Relaxed structures from a DFT study of the gas-phase reaction SiCl3(CH2CH2CH3) + cyclo[NHSiH2NHSiH2] → SiCl2(CH2CH2CH3)(cyclo[NSiH2NHSiH2]) + HCl; second reactant: a molecular model of a silazane ring of two Si, surface modeled: silicon nitride

They can include metastable forms and fragments. Learned potentials proposed many of the starting structures.

A free molecule (3 C, 2 Cl, 12 H, 2 N and 3 Si atoms, singlet), relaxed in ωB97X-D3(BJ):
22
pbc="F F F"
C 2.644 2.112 -0.518
H 2.485 2.739 0.374
H 3.649 1.668 -0.445
H 2.631 2.775 -1.399
C 1.565 1.035 -0.631
H 1.63 0.369 0.248
H 1.766 0.401 -1.512
C 0.147 1.615 -0.732
H -0.091 2.215 0.164
H 0.067 2.294 -1.598
Si -1.151 0.31 -0.895
Cl -3.025 1.154 -0.93
Cl -0.883 -0.622 -2.712
N -1.156 -0.821 0.353
Si -2.502 -1.694 1.054
H -3.281 -0.918 2.051
H -3.445 -2.255 0.054
N -1.346 -2.803 1.711
H -1.421 -3.587 2.331
Si -0.01 -1.953 1.024
H 0.936 -1.358 2.004
H 0.79 -2.677 0.004
